Relaxed structures from a DFT study of an ordered monolayer of the phosphonic acid C10H6F17O3P (R-PO(OH)2 → RPO3* + H2, R = 1H,1H,2H,2H-perfluorodecyl) on bare Mo(110)

They can include metastable forms, forms that only their symmetry keeps from distorting, and reference structures, such as a clean host or a free molecule. Many lattices were held, and may come from another functional. Learned potentials proposed many of the starting structures, and made any amorphous part.

A slab (10 C, 17 F, 4 H, 16 Mo, 3 O and 1 P atoms), relaxed in rev-vdW-DF2 with the first 8 atoms held:
51
Lattice="-5.4456 0 0 -0.9076 -5.1342 0 0 0 42" pbc="T T F"
Mo -5.446 -3.851 1
Mo -2.723 -3.851 1
Mo -3.63 -1.284 1
Mo -0.908 -1.284 1
Mo -4.538 -2.567 3.223
Mo -1.815 -2.567 3.223
Mo -2.723 0 3.223
Mo 0 0 3.223
Mo -3.638 -1.303 5.449
Mo -0.905 -1.276 5.437
Mo -5.45 -3.844 5.464
Mo -2.718 -3.85 5.477
Mo -6.298 -5.126 7.642
Mo -4.59 -2.464 7.62
Mo -2.735 -0.046 7.564
Mo -1.772 -2.582 7.655
O -3.295 -2.569 9.379
O -1.251 -3.999 9.487
O -3.582 -5.075 9.762
P -2.713 -3.861 10.067
C -2.537 -3.497 11.815
H -1.718 -2.759 11.869
H -4.21 -2.091 11.861
H -2.202 -4.411 12.332
C -3.807 -2.924 12.461
H -4.583 -3.698 12.564
F -2.537 -1.359 13.718
C -3.447 -2.4 13.842
F -5.18 -0.797 13.991
F -2.836 -3.398 14.564
F -5.59 -2.864 14.711
C -4.653 -1.87 14.674
C -4.316 -1.431 16.143
F -3.38 -0.438 16.073
F -1.512 -4.947 16.364
F -3.791 -2.509 16.792
F -1.024 -1.893 17.044
C -5.528 -0.906 16.991
F -5.113 -4.648 18.403
C -5.146 -0.502 18.463
F -2.34 -4.012 18.731
F -4.617 -1.592 19.088
C -1.806 -5.114 19.334
F -1.846 -0.961 19.401
C -1.41 -4.719 20.798
F -5.92 -3.726 20.754
F -3.125 -3.071 21.176
F -5.425 -0.674 21.432
C -2.583 -4.195 21.69
F -2.637 0 21.823
F -2.084 -3.911 22.915

A slab (10 C, 17 F, 4 H, 16 Mo, 3 O and 1 P atoms), relaxed in rev-vdW-DF2 with the first 8 atoms held:
51
Lattice="5.4456 0 0 -1.8152 5.1342 0 0 0 42" pbc="T T F"
Mo 0.908 1.284 1
Mo 3.63 1.284 1
Mo 0 3.851 1
Mo 2.723 3.851 1
Mo 0 0 3.223
Mo 2.723 0 3.223
Mo -0.908 2.567 3.223
Mo 1.815 2.567 3.223
Mo 0.914 1.293 5.41
Mo 3.63 1.286 5.474
Mo 2.718 3.844 5.472
Mo 0.003 3.851 5.476
Mo 0.034 0.051 7.635
Mo 4.545 2.482 7.598
Mo 0.821 5.117 7.597
Mo 1.822 2.569 7.67
O 1.241 3.918 9.43
O 3.295 2.489 9.457
O 3.54 5.029 9.801
P 2.676 3.8 10.083
H 1.696 2.607 11.816
C 2.369 3.482 11.823
H 4.45 2.802 12.125
H 1.78 4.325 12.215
C 3.589 3.169 12.71
F 1.278 0.047 12.816
H 3.312 2.366 13.407
C -1.383 4.357 13.542
F 4.818 0.015 13.938
F 0.504 3.231 14.436
C -0.634 3.891 14.838
F 2.39 0.767 15.256
F 3.998 2.995 15.473
C -0.243 4.999 15.876
F 0.433 0.504 16.271
F 1.674 3.897 16.767
C 0.49 4.451 17.16
F 3.415 1.353 17.721
F -0.285 3.481 17.722
C 2.601 0.403 18.262
F 1.424 0.987 18.633
F 2.639 4.352 19.201
C 1.469 4.962 19.557
F 4.488 1.809 20.146
F 0.639 4.035 20.117
C 3.609 0.9 20.653
F 2.462 1.547 21.016
F 3.581 4.803 21.702
C 4.242 0.321 21.965
F 1.576 4.611 22.586
F 4.508 1.356 22.794

A slab (10 C, 17 F, 4 H, 16 Mo, 3 O and 1 P atoms), relaxed in rev-vdW-DF2 with the first 8 atoms held:
51
Lattice="5.4456 0 0 -1.8152 5.1342 0 0 0 42" pbc="T T F"
Mo 0.908 1.284 1
Mo 3.63 1.284 1
Mo 0 3.851 1
Mo 2.723 3.851 1
Mo 0 0 3.223
Mo 2.723 0 3.223
Mo -0.908 2.567 3.223
Mo 1.815 2.567 3.223
Mo 2.728 3.862 5.411
Mo 0.903 1.276 5.471
Mo 3.635 1.281 5.475
Mo 0 3.854 5.475
Mo 4.448 2.548 7.592
Mo 1.851 2.608 7.634
Mo 0.906 5.047 7.603
Mo -1.809 5.129 7.672
O 4.875 1.354 9.414
O -0.354 5.033 9.485
O 1.733 2.447 9.791
P 0.858 1.224 10.086
H 4.467 2.571 11.706
C 0.539 1.003 11.838
H 5.36 0.098 11.905
H 1.483 0.812 12.371
C -0.201 2.223 12.408
H 0.499 3.053 12.582
F 3.577 0.915 13.479
F 2.883 3.502 13.478
C 4.55 1.876 13.712
C 3.859 3.101 14.366
F -0.651 4.096 14.452
F -0.012 1.352 14.626
C 3.152 2.92 15.771
F 2.057 3.737 15.783
F 2.729 1.626 15.875
F -0.255 2.608 16.992
C 4.015 3.303 17.026
F -1.172 4.641 16.955
C 3.327 3.013 18.408
F 2.954 1.703 18.463
F 2.212 3.798 18.506
F -0.514 4.468 19.468
C 4.254 3.298 19.649
F -0.287 2.279 19.751
C 3.462 3.408 20.997
F 2.801 4.6 21.02
F 2.552 2.392 21.077
F -0.085 4.243 22.207
C -1.091 3.343 22.28
F -0.568 2.11 22.45
F 3.586 3.635 23.354

A slab (10 C, 17 F, 4 H, 20 Mo, 3 O and 1 P atoms), relaxed in rev-vdW-DF2 with the first 10 atoms held:
55
Lattice="-6.3532 2.5671 0 -0.9076 -5.1342 0 0 0 42" pbc="T T F"
Mo -2.723 -3.851 1
Mo -6.353 -1.284 1
Mo -3.63 -1.284 1
Mo -0.908 -1.284 1
Mo -4.538 1.284 1
Mo -4.538 -2.567 3.223
Mo -1.815 -2.567 3.223
Mo -5.446 0 3.223
Mo -2.723 0 3.223
Mo 0 0 3.223
Mo -2.728 -3.857 5.446
Mo -0.91 -1.306 5.438
Mo -6.346 -1.283 5.48
Mo -3.637 -1.279 5.456
Mo -4.536 1.305 5.451
Mo -2.731 0.058 7.549
Mo -1.861 -2.511 7.632
Mo -0.021 -0.054 7.568
Mo -5.454 -0.009 7.636
Mo -4.417 -2.556 7.66
O -0.603 -2.547 9.402
O -4.903 -1.397 9.448
O -7.203 -2.502 9.772
P -6.352 -1.272 10.066
H -1.133 -1.769 11.804
C -6.1 -0.896 11.808
H -5.141 -0.352 11.823
F -2.874 -3.653 11.905
H -5.941 -1.837 12.356
C -0.806 -2.578 12.479
C -2.033 -3.336 12.952
F -3.298 -1.379 13.38
H -6.701 0.459 13.361
F -1.674 -4.534 13.551
F -4.032 1.509 13.76
C -2.838 -2.51 14.008
C -4.043 -3.219 14.717
F -1.959 -2.134 14.987
F -5.39 -1.282 15.055
F -2.666 0.818 15.374
F -5.95 1.621 15.702
C -4.807 -2.307 15.752
C -5.926 -3.039 16.58
F -3.907 -1.787 16.631
F -0.784 -3.587 17.008
F -4.464 1.042 17.249
F -1.505 -0.654 17.514
C -6.641 -2.123 17.643
C -0.563 -0.242 18.409
F -5.716 -1.728 18.565
F -2.754 -3.385 18.85
F -6.439 1.239 19.086
C -2.201 -4.462 19.451
F -2.28 -0.055 20.024
F -1.355 -4.042 20.414

A slab (10 C, 17 F, 4 H, 20 Mo, 3 O and 1 P atoms), relaxed in rev-vdW-DF2 with the first 10 atoms held:
55
Lattice="-6.3532 2.5671 0 -0.9076 -5.1342 0 0 0 42" pbc="T T F"
Mo -2.723 -3.851 1
Mo -6.353 -1.284 1
Mo -3.63 -1.284 1
Mo -0.908 -1.284 1
Mo -4.538 1.284 1
Mo -4.538 -2.567 3.223
Mo -1.815 -2.567 3.223
Mo -5.446 0 3.223
Mo -2.723 0 3.223
Mo 0 0 3.223
Mo -6.351 -1.26 5.435
Mo -4.532 1.29 5.446
Mo -2.727 -3.873 5.451
Mo -3.624 -1.29 5.457
Mo -0.915 -1.285 5.479
Mo -4.531 -2.624 7.551
Mo -1.806 -2.562 7.639
Mo -7.243 -2.512 7.562
Mo -5.403 -0.054 7.633
Mo -2.847 -0.014 7.66
O -6.636 -0.004 9.416
O -2.365 -1.194 9.461
O -0.085 -0.036 9.744
P -0.907 -1.283 10.061
C -1.061 -1.598 11.82
H -1.426 -2.636 11.898
H -2.431 0.142 11.879
H -6.401 0.975 12.248
F -4.01 -1.848 12.298
C -1.987 -0.605 12.557
C -3.134 -1.334 13.233
H -1.426 -0.057 13.329
F -4.378 0.67 13.514
F -2.658 -2.412 13.963
F -6.085 -1.405 14.008
C -3.925 -0.42 14.22
C -5.15 -1.072 14.954
F -3.031 0.017 15.157
F -6.405 0.907 15.344
F -4.731 -2.21 15.576
F -1.524 -3.968 16.036
C -5.845 -0.143 16.02
C -6.953 -0.859 16.879
F -4.908 0.338 16.883
F -1.852 -1.413 17.232
F -6.361 -1.862 17.593
F -3.478 -3.538 17.8
C -1.336 -2.484 17.903
C -2.51 -3.167 18.685
F -0.419 -2.04 18.813
F -3.686 -1.13 19.212
F -2.043 -4.278 19.327
C -3.197 -2.263 19.764
F -4.226 -2.959 20.3
F -2.335 -1.936 20.749

A slab (10 C, 17 F, 4 H, 20 Mo, 3 O and 1 P atoms), relaxed in rev-vdW-DF2 with the first 10 atoms held:
55
Lattice="-6.3532 2.5671 0 -0.9076 -5.1342 0 0 0 42" pbc="T T F"
Mo -2.723 -3.851 1
Mo -6.353 -1.284 1
Mo -3.63 -1.284 1
Mo -0.908 -1.284 1
Mo -4.538 1.284 1
Mo -4.538 -2.567 3.223
Mo -1.815 -2.567 3.223
Mo -5.446 0 3.223
Mo -2.723 0 3.223
Mo 0 0 3.223
Mo -6.361 -1.288 5.446
Mo -4.54 1.261 5.436
Mo -2.718 -3.828 5.45
Mo -3.622 -1.283 5.478
Mo -0.916 -1.277 5.457
Mo -0.923 -5.074 7.553
Mo -4.557 -2.624 7.552
Mo -2.729 -0.014 7.645
Mo -5.496 0.058 7.628
Mo -1.693 -2.552 7.675
O -4.224 0.01 9.393
O -2.189 -1.406 9.503
O -4.511 -2.514 9.72
P -3.656 -1.297 10.065
H -1.761 0.131 11.619
C -3.641 -1.024 11.843
H -4.547 -0.432 12.05
H -3.8 -2.002 12.322
F -1.012 -2.27 12.374
C -2.39 -0.315 12.408
F -6.724 -2.717 13.067
H -2.69 0.49 13.095
C -1.542 -1.294 13.199
C -0.368 -0.625 13.984
F -2.333 -1.948 14.125
F -5.497 -0.075 14.344
F -1.793 -4.697 14.677
F -4.724 -3.119 14.82
C -5.975 1.023 15.014
C -4.765 1.703 15.755
F -0.517 -1.955 15.951
F -3.583 -0.305 16.236
F -6.108 -2.281 16.345
F -2.919 -3.152 16.785
C -4.092 0.802 16.857
C -3.847 -3.629 17.662
F -5.041 0.414 17.754
F -1.626 -0.465 18.015
F -4.383 -2.58 18.357
F -1.014 -3.39 18.716
C -2.207 0.572 18.687
C -1.983 -3.874 19.522
F -3.117 0.073 19.573
F -1.441 -4.804 20.34
F -2.473 -2.867 20.276

A slab (10 C, 17 F, 4 H, 24 Mo, 3 O and 1 P atoms), relaxed in rev-vdW-DF2 with the first 12 atoms held:
59
Lattice="5.4456 0 0 -2.7228 7.7012 0 0 0 42" pbc="T T F"
Mo 0.908 1.284 1
Mo 3.63 1.284 1
Mo 0 3.851 1
Mo 2.723 3.851 1
Mo -0.908 6.418 1
Mo 1.815 6.418 1
Mo 0 0 3.223
Mo 2.723 0 3.223
Mo -0.908 2.567 3.223
Mo 1.815 2.567 3.223
Mo -1.815 5.134 3.223
Mo 0.908 5.134 3.223
Mo 0.887 1.28 5.441
Mo -0.873 6.431 5.433
Mo 3.609 1.294 5.473
Mo -0.002 3.849 5.479
Mo 2.717 3.849 5.489
Mo 1.836 6.41 5.454
Mo 0.013 7.677 7.545
Mo 4.54 2.472 7.621
Mo -1.746 5.193 7.63
Mo 2.719 7.681 7.563
Mo 1.738 2.57 7.682
Mo 0.864 5.14 7.652
O 3.261 2.517 9.416
O 1.249 3.977 9.49
O 3.576 5.047 9.786
P 2.7 3.834 10.092
H 1.78 1.529 11.211
C 2.582 3.491 11.848
C 1.868 2.146 12.12
H 3.622 3.48 12.217
H 2.077 4.333 12.343
F -1.07 7.009 12.419
H 0.851 2.308 12.508
F 3.903 1.021 12.643
C 2.647 1.343 13.139
C 1.96 0.01 13.555
F 0.986 6.094 13.707
F 0.791 0.325 14.195
F 2.849 2.096 14.277
F -1.681 5.18 14.45
C 0.092 6.779 14.489
F 0.439 3.73 14.918
C -0.765 5.741 15.299
F 0.789 7.536 15.381
C 0.092 4.581 15.931
F -1.427 6.405 16.287
F 0.485 1.709 16.549
F 3.589 3.369 16.549
F 1.227 5.111 16.472
C -0.653 3.772 17.051
C 0.116 2.514 17.586
F 3.685 1.055 17.97
F -0.868 4.598 18.116
F 1.237 2.943 18.237
C 4.749 1.62 18.582
F 0.12 0.634 19.02
F 4.32 2.335 19.643

A slab (10 C, 17 F, 4 H, 24 Mo, 3 O and 1 P atoms), relaxed in rev-vdW-DF2 with the first 12 atoms held:
59
Lattice="0 7.7012 0 -5.4456 0 0 0 0 42" pbc="T T F"
Mo -4.538 1.284 1
Mo -1.815 1.284 1
Mo -2.723 3.851 1
Mo 0 3.851 1
Mo -3.63 6.418 1
Mo -0.908 6.418 1
Mo -2.723 0 3.223
Mo 0 0 3.223
Mo -3.63 2.567 3.223
Mo -0.908 2.567 3.223
Mo -4.538 5.134 3.223
Mo -1.815 5.134 3.223
Mo -4.523 1.29 5.443
Mo -2.75 3.841 5.422
Mo -1.798 1.271 5.481
Mo -0.019 3.853 5.47
Mo -3.631 6.419 5.481
Mo -0.898 6.421 5.488
Mo -2.719 0.098 7.63
Mo -3.647 2.585 7.573
Mo -0.898 2.589 7.551
Mo -1.893 5.077 7.624
Mo -5.348 0.006 7.694
Mo -4.502 5.126 7.653
O -1.42 0.072 9.449
O -4.901 6.244 9.521
O -1.829 5.254 9.756
P -0.908 6.43 10.094
F -3.968 1.257 11.299
C -0.83 6.581 11.887
H -4.104 6.628 12.051
F -0.512 1.604 12.223
H -1.7 7.172 12.209
H -0.975 5.553 12.258
C -4.767 0.933 12.377
C -4.979 7.125 12.496
F -2.575 3.22 12.958
F -4.711 3.757 13.214
H -4.995 6.875 13.566
C -4.074 1.486 13.662
C -3.686 3.003 13.716
F -2.924 0.76 13.857
F -3.076 5.678 14.289
F -4.92 1.236 14.716
F -1.321 4.639 15.118
C -3.402 3.483 15.189
C -2.652 4.855 15.295
F -2.639 2.55 15.827
F -4.6 3.595 15.83
F -1.204 7.181 16.12
F -3.974 6.422 16.502
C -2.9 5.598 16.67
C -1.699 6.454 17.168
F -3.176 4.687 17.648
F -0.744 5.602 17.636
F -2.844 0.745 17.892
C -2.032 7.459 18.32
F -0.873 0.306 18.752
F -2.626 6.82 19.353

A slab (10 C, 17 F, 4 H, 24 Mo, 3 O and 1 P atoms), relaxed in rev-vdW-DF2 with the first 12 atoms held:
59
Lattice="-8.1684 0 0 -0.9076 -5.1342 0 0 0 42" pbc="T T F"
Mo -8.168 -3.851 1
Mo -5.446 -3.851 1
Mo -2.723 -3.851 1
Mo -6.353 -1.284 1
Mo -3.63 -1.284 1
Mo -0.908 -1.284 1
Mo -7.261 -2.567 3.223
Mo -4.538 -2.567 3.223
Mo -1.815 -2.567 3.223
Mo -5.446 0 3.223
Mo -2.723 0 3.223
Mo 0 0 3.223
Mo -8.169 -3.879 5.441
Mo -2.725 -3.854 5.445
Mo -0.902 -1.29 5.45
Mo -5.446 -3.832 5.453
Mo -6.348 -1.281 5.48
Mo -3.64 -1.269 5.463
Mo -3.602 -5.086 7.564
Mo -7.275 -2.627 7.581
Mo -1.802 -2.561 7.565
Mo -4.444 -2.53 7.641
Mo -5.462 -0.002 7.642
Mo -0.952 -5.092 7.657
O -4.895 -1.342 9.442
O -7.01 -0.017 9.46
O -7.139 -2.559 9.751
P -6.345 -1.295 10.074
H -4.71 -2.76 11.673
C -6.13 -1.066 11.842
F -3.267 -0.563 12.05
H -5.823 -0.017 11.986
H -7.113 -1.179 12.322
C -5.096 -2.057 12.43
F -2.287 -3.008 12.652
C -3.908 -1.316 13.013
H -5.546 -2.656 13.234
C -2.856 -2.276 13.66
F -1.076 -0.685 13.705
F -8.149 -3.166 14.029
F -4.34 -0.426 13.981
F -3.532 -3.132 14.491
C -1.722 -1.595 14.5
C -0.643 -2.586 15.08
F -7.019 -1.029 15.243
F -2.301 -0.941 15.545
F -6.139 -3.652 15.722
F -1.279 -3.558 15.793
C -7.739 -1.903 16.013
C -6.738 -2.905 16.695
F -4.862 -1.419 16.743
F -8.372 -1.212 17
F -4.004 -4.005 17.377
F -7.441 -3.736 17.519
C -5.617 -2.221 17.549
C -4.634 -3.208 18.266
F -6.194 -1.456 18.52
F -3.707 -2.47 18.918
F -5.286 -3.978 19.163
